Relaxed structures: Pnma ZrGe(001) on P63mc BeO(10-10)

3 cells of ZrGe(001) on 7 of BeO(10-10), with [100] along [2-423]; the film is strained by +3.3% and −4.0% in the plane and +0.3% along its normal. The learned potential PET-MAD placed the film on the substrate, for up to three pairs of terminations. DFT then relaxed up to 6 Å on each side of the interface, with the rest of the substrate held and the rest of the film rigid, and the same atoms of each slab alone.

The strained slab of Pnma ZrGe(001) alone (30 Ge and 30 Zr atoms), relaxed in r2SCAN+rVV10:
60
Lattice="-5.3774 4.3662 0 -8.0661 -8.7324 0 0 0 25.6" pbc="T T F"
Ge -7.81 -5.718 6.802
Ge -5.121 -2.808 6.802
Ge -2.432 0.103 6.802
Zr -10.542 -6.003 6.905
Zr -7.853 -3.093 6.905
Zr -5.164 -0.182 6.905
Ge -10.601 -3.426 7.603
Ge -7.912 -0.515 7.603
Ge -5.224 2.396 7.602
Zr -8.021 -8.069 8.069
Zr -5.333 -5.158 8.069
Zr -2.644 -2.247 8.069
Ge -11.342 -5.305 9.545
Zr -8.54 -5.058 9.458
Ge -8.653 -2.394 9.545
Zr -5.852 -2.147 9.458
Ge -5.965 0.517 9.545
Zr -3.163 0.764 9.458
Ge -8.658 -7.49 10.649
Ge -5.969 -4.58 10.649
Ge -3.281 -1.669 10.649
Zr -11.185 -2.889 10.687
Zr -8.497 0.022 10.687
Zr -5.808 2.933 10.687
Zr -10.663 -5.884 12.15
Zr -7.974 -2.973 12.15
Zr -5.285 -0.062 12.15
Ge -7.84 -5.646 12.26
Ge -5.151 -2.736 12.26
Ge -2.463 0.175 12.26
Ge -10.527 -3.463 13.343
Ge -7.839 -0.552 13.343
Ge -5.15 2.359 13.343
Zr -7.974 -8.067 13.452
Zr -5.285 -5.156 13.452
Zr -2.596 -2.245 13.452
Zr -8.531 -5.069 14.855
Zr -5.843 -2.158 14.855
Zr -3.154 0.752 14.855
Ge -11.365 -5.311 14.953
Ge -8.676 -2.4 14.953
Ge -5.988 0.511 14.953
Ge -8.701 -7.466 16.078
Ge -6.012 -4.555 16.078
Zr -11.25 -2.874 16.121
Ge -3.324 -1.644 16.078
Zr -8.561 0.036 16.121
Zr -5.872 2.947 16.121
Zr -10.683 -5.882 17.547
Zr -7.995 -2.971 17.547
Zr -5.306 -0.061 17.547
Ge -7.913 -5.567 18.144
Ge -5.224 -2.656 18.144
Ge -2.536 0.255 18.144
Zr -7.856 -8.171 18.67
Zr -5.168 -5.26 18.67
Zr -2.479 -2.349 18.67
Ge -10.514 -3.514 18.758
Ge -7.825 -0.603 18.758
Ge -5.136 2.308 18.758
